Relaxed structures from a DFT study of these cases:
- the Ru-C pair (Ru on Cu's site and interstitial C) in Cu (Fm-3m); 108-site supercell
- Ru on Cu's site in Cu (Fm-3m); 108-site supercell
- interstitial C in Cu (Fm-3m); 108-site supercell

They can include metastable forms, forms that only their symmetry keeps from distorting, and reference structures, such as a clean host or a free molecule. Many lattices were held, and may come from another functional. Learned potentials proposed many of the starting structures, and made any amorphous part.

A supercell with Ru in place of Cu and interstitial C (1 C, 107 Cu and 1 Ru atoms), relaxed in r2SCAN:
109
Lattice="0 0 10.7158 10.7158 0 0 0 10.7158 0" pbc="T T T"
Cu 1.786 0 1.783
Cu 5.205 0 1.807
C 7.144 0 1.751
Cu 9.083 0 1.807
Cu 0.034 1.816 1.791
Cu 3.538 1.816 1.791
Cu 7.144 1.939 1.807
Cu 1.786 3.588 1.794
Cu 5.328 3.606 1.791
Cu 8.96 3.606 1.791
Cu 0.016 5.358 1.794
Cu 3.556 5.358 1.794
Cu 7.144 5.358 1.783
Cu 1.786 7.128 1.794
Cu 5.328 7.11 1.791
Cu 8.96 7.11 1.791
Cu 7.144 8.777 1.807
Cu 0.034 8.9 1.791
Cu 3.538 8.9 1.791
Cu 0.027 0 3.596
Cu 3.545 0 3.596
Cu 1.786 1.799 3.591
Cu 5.33 1.814 3.597
Cu 8.957 1.814 3.597
Cu 0.009 3.581 3.585
Cu 3.562 3.581 3.585
Cu 7.144 3.599 3.596
Cu 1.786 5.358 3.583
Cu 5.345 5.358 3.591
Cu 8.943 5.358 3.591
Cu 0.009 7.134 3.585
Cu 3.562 7.134 3.585
Cu 7.144 7.117 3.596
Cu 1.786 8.917 3.591
Cu 5.33 8.902 3.597
Cu 8.957 8.902 3.597
Cu 7.144 0 3.669
Cu 1.786 0 5.362
Cu 5.344 0 5.378
Cu 8.944 0 5.378
Cu 0.005 1.793 5.368
Cu 3.567 1.793 5.368
Cu 7.144 1.8 5.378
Cu 1.786 3.578 5.362
Cu 5.351 3.577 5.368
Cu 8.937 3.577 5.368
Cu 0.006 5.358 5.362
Cu 3.566 5.358 5.362
Cu 7.144 5.358 5.362
Cu 1.786 7.138 5.362
Cu 5.351 7.138 5.368
Cu 8.937 7.138 5.368
Cu 0.005 8.923 5.368
Cu 3.567 8.923 5.368
Cu 7.144 8.916 5.378
Cu 0.021 0 7.132
Cu 3.551 0 7.132
Cu 1.786 1.796 7.134
Cu 5.346 1.798 7.146
Cu 8.941 1.798 7.146
Cu 0.008 3.58 7.137
Cu 3.564 3.58 7.137
Cu 7.144 3.593 7.132
Cu 1.786 5.358 7.135
Cu 5.348 5.358 7.134
Cu 8.94 5.358 7.134
Cu 0.008 7.136 7.137
Cu 3.564 7.136 7.137
Cu 7.144 7.123 7.132
Cu 1.786 8.92 7.134
Cu 5.346 8.918 7.146
Cu 8.941 8.918 7.146
Cu 7.144 0 7.16
Cu 1.786 0 8.915
Cu 5.3 0 8.894
Cu 8.988 0 8.894
Cu 0.026 1.803 8.911
Cu 3.546 1.803 8.911
Cu 7.144 1.844 8.894
Cu 1.786 3.584 8.917
Cu 5.341 3.598 8.911
Cu 8.947 3.598 8.911
Cu 0.012 5.358 8.917
Cu 3.56 5.358 8.917
Cu 7.144 5.358 8.915
Cu 1.786 7.132 8.917
Cu 5.341 7.118 8.911
Cu 8.947 7.118 8.911
Cu 0.026 8.913 8.911
Cu 3.546 8.913 8.911
Cu 7.144 8.872 8.894
Ru 7.144 0 10.631
Cu 0.022 0 10.696
Cu 3.55 0 10.696
Cu 1.786 1.799 10.707
Cu 5.302 1.842 10.68
Cu 8.986 1.842 10.68
Cu 0.02 3.592 10.709
Cu 3.552 3.592 10.709
Cu 7.144 3.594 10.696
Cu 1.786 5.358 10.71
Cu 5.345 5.358 10.707
Cu 8.943 5.358 10.707
Cu 0.02 7.124 10.709
Cu 3.552 7.124 10.709
Cu 7.144 7.122 10.696
Cu 1.786 8.916 10.707
Cu 5.302 8.874 10.68
Cu 8.986 8.874 10.68

A supercell with Ru in place of Cu and interstitial C (1 C, 107 Cu and 1 Ru atoms), relaxed in r2SCAN:
109
Lattice="0 0 10.7158 10.7158 0 0 0 10.7158 0" pbc="T T T"
Cu 1.808 0.018 1.787
Cu 5.317 0.017 1.809
Cu 8.965 0.135 1.821
Cu 0.036 1.824 1.792
Cu 3.565 1.801 1.788
Cu 7.127 1.827 1.809
Cu 1.798 3.578 1.788
Cu 5.343 3.578 1.788
Cu 8.936 3.58 1.793
Cu 0.022 5.336 1.79
Cu 3.566 5.346 1.788
Cu 7.126 5.336 1.787
Cu 8.935 7.031 1.791
Cu 1.808 7.122 1.79
Cu 5.32 7.108 1.792
Cu 0.113 8.925 1.791
Cu 3.564 8.923 1.793
Cu 7.009 8.895 1.821
C 8.911 8.949 1.767
Cu 0.028 0.025 3.6
Cu 3.565 0.014 3.591
Cu 7.122 0.022 3.595
Cu 1.796 1.8 3.581
Cu 5.345 1.799 3.585
Cu 8.935 1.824 3.608
Cu 0.016 3.576 3.588
Cu 3.57 3.574 3.581
Cu 7.13 3.579 3.591
Cu 1.794 5.35 3.579
Cu 5.344 5.348 3.581
Cu 8.934 5.336 3.594
Cu 0.026 7.117 3.598
Cu 3.568 7.128 3.588
Cu 7.119 7.116 3.6
Cu 1.808 8.926 3.594
Cu 5.32 8.924 3.608
Cu 8.935 8.925 3.685
Cu 1.792 0.008 5.364
Cu 5.349 0.008 5.368
Cu 8.931 0.018 5.38
Cu 0.009 1.8 5.368
Cu 3.569 1.797 5.364
Cu 7.135 1.795 5.368
Cu 1.791 3.575 5.363
Cu 5.347 3.575 5.364
Cu 8.931 3.578 5.37
Cu 0.007 5.35 5.366
Cu 3.568 5.353 5.363
Cu 7.136 5.352 5.364
Cu 1.794 7.137 5.366
Cu 5.344 7.135 5.368
Cu 8.934 7.122 5.38
Cu 0.022 8.926 5.38
Cu 3.566 8.928 5.37
Cu 7.126 8.928 5.38
Cu 0.019 0.014 7.137
Cu 3.563 0.01 7.135
Cu 7.133 0.011 7.146
Cu 1.792 1.797 7.141
Cu 5.345 1.799 7.136
Cu 8.932 1.801 7.137
Cu 0.009 3.574 7.141
Cu 3.567 3.577 7.139
Cu 7.134 3.581 7.135
Cu 8.931 5.346 7.137
Cu 1.791 5.353 7.14
Cu 5.347 5.352 7.141
Cu 0.016 7.128 7.14
Cu 3.57 7.135 7.141
Cu 7.13 7.125 7.137
Cu 1.798 8.928 7.137
Cu 5.343 8.928 7.137
Cu 8.936 8.923 7.136
Cu 1.796 0.008 8.921
Cu 5.329 0.006 8.901
Cu 8.952 0.017 8.889
Cu 0.013 1.799 8.917
Cu 3.564 1.799 8.917
Cu 7.137 1.815 8.901
Cu 1.792 3.575 8.918
Cu 5.345 3.58 8.917
Cu 8.932 3.578 8.915
Cu 0.009 5.348 8.916
Cu 7.135 5.348 8.921
Cu 3.569 5.352 8.918
Cu 1.796 7.135 8.916
Cu 5.345 7.131 8.917
Cu 8.935 7.108 8.892
Cu 0.036 8.924 8.892
Cu 3.565 8.928 8.915
Cu 7.127 8.907 8.889
Cu 8.965 8.895 10.581
Cu 0.023 0.022 10.694
Cu 3.574 0.011 10.705
Ru 7.12 0.023 10.692
Cu 1.796 1.795 10.707
Cu 5.329 1.815 10.709
Cu 8.952 1.827 10.699
Cu 0.019 3.579 10.702
Cu 3.563 3.581 10.706
Cu 7.133 3.569 10.705
Cu 5.349 5.348 10.707
Cu 8.931 5.336 10.698
Cu 1.792 5.352 10.708
Cu 0.028 7.116 10.691
Cu 3.565 7.125 10.702
Cu 7.122 7.12 10.694
Cu 1.808 8.928 10.698
Cu 5.317 8.907 10.699

A supercell with Ru in place of Cu and interstitial C (1 C, 107 Cu and 1 Ru atoms), relaxed in r2SCAN:
109
Lattice="0 0 10.7158 10.7158 0 0 0 10.7158 0" pbc="T T T"
Ru 7.178 0 0.024
Cu 10.69 0 0.027
Cu 1.764 1.807 0.024
Cu 5.36 1.829 0.022
Cu 8.953 1.821 0.014
Cu 0.001 3.589 0.007
Cu 3.567 3.6 0.02
Cu 7.152 3.583 0.004
Cu 1.777 5.358 0.013
Cu 5.367 5.358 0.011
Cu 8.933 5.358 0.007
Cu 0.001 7.127 0.007
Cu 3.567 7.116 0.02
Cu 7.152 7.133 0.004
Cu 1.764 8.909 0.024
Cu 5.36 8.887 0.022
Cu 8.953 8.895 0.014
Cu 3.579 0 0.114
Cu 1.767 0 1.813
Cu 5.362 0 1.826
Cu 8.959 0 1.826
Cu 0.001 1.799 1.802
Cu 3.565 1.808 1.815
Cu 7.153 1.816 1.814
Cu 1.781 3.584 1.798
Cu 5.359 3.589 1.8
Cu 8.935 3.586 1.797
Cu 3.57 5.358 1.799
Cu 7.151 5.358 1.794
Cu 10.712 5.358 1.797
Cu 1.781 7.132 1.798
Cu 5.359 7.127 1.8
Cu 8.935 7.13 1.797
Cu 0.001 8.917 1.802
Cu 3.565 8.907 1.815
Cu 7.153 8.9 1.814
Cu 0.002 0 3.586
Cu 3.568 0 3.581
Cu 7.156 0 3.568
Cu 1.775 1.802 3.577
Cu 5.366 1.803 3.576
Cu 8.936 1.8 3.579
Cu 3.57 3.584 3.575
Cu 7.15 3.586 3.579
Cu 10.713 3.582 3.576
Cu 1.779 5.358 3.574
Cu 5.362 5.358 3.577
Cu 8.934 5.358 3.576
Cu 3.57 7.131 3.575
Cu 7.15 7.129 3.579
Cu 10.713 7.134 3.576
Cu 1.775 8.914 3.577
Cu 5.366 8.912 3.576
Cu 8.936 8.916 3.579
Cu 1.772 0 5.338
Cu 5.381 0 5.329
Cu 8.929 0 5.344
Cu 3.57 1.81 5.333
Cu 7.153 1.793 5.349
Cu 10.711 1.797 5.35
Cu 5.362 3.583 5.35
Cu 3.571 5.358 5.347
Cu 5.362 7.133 5.35
Cu 3.57 8.906 5.333
Cu 7.153 8.923 5.349
Cu 10.711 8.918 5.35
Cu 1.782 3.583 5.35
Cu 8.933 3.582 5.352
Cu 7.151 5.358 5.354
Cu 10.712 5.358 5.351
Cu 1.782 7.133 5.35
Cu 8.933 7.134 5.352
Cu 3.583 0 7.018
Cu 7.169 0 7.124
Cu 10.692 0 7.108
Cu 1.763 1.81 7.118
Cu 5.376 1.813 7.114
Cu 8.935 1.804 7.124
Cu 3.57 3.597 7.122
Cu 7.151 3.584 7.133
Cu 10.711 3.585 7.134
Cu 1.776 5.358 7.129
Cu 5.367 5.358 7.128
Cu 8.932 5.358 7.133
Cu 3.57 7.119 7.122
Cu 7.151 7.132 7.133
Cu 10.711 7.131 7.134
Cu 1.763 8.906 7.118
Cu 5.376 8.903 7.114
Cu 8.935 8.912 7.124
Cu 1.638 0 8.923
C 3.53 0 8.919
Cu 5.439 0 8.916
Cu 8.965 0 8.908
Cu 7.166 1.817 8.912
Cu 10.696 1.817 8.925
Cu 3.558 1.909 8.928
Cu 1.763 3.602 8.927
Cu 5.371 3.601 8.923
Cu 8.931 3.588 8.925
Cu 3.568 5.358 8.926
Cu 7.153 5.358 8.926
Cu 10.705 5.358 8.926
Cu 1.763 7.113 8.927
Cu 5.371 7.115 8.923
Cu 8.931 7.128 8.925
Cu 3.558 8.807 8.928
Cu 7.166 8.899 8.912
Cu 10.696 8.898 8.925
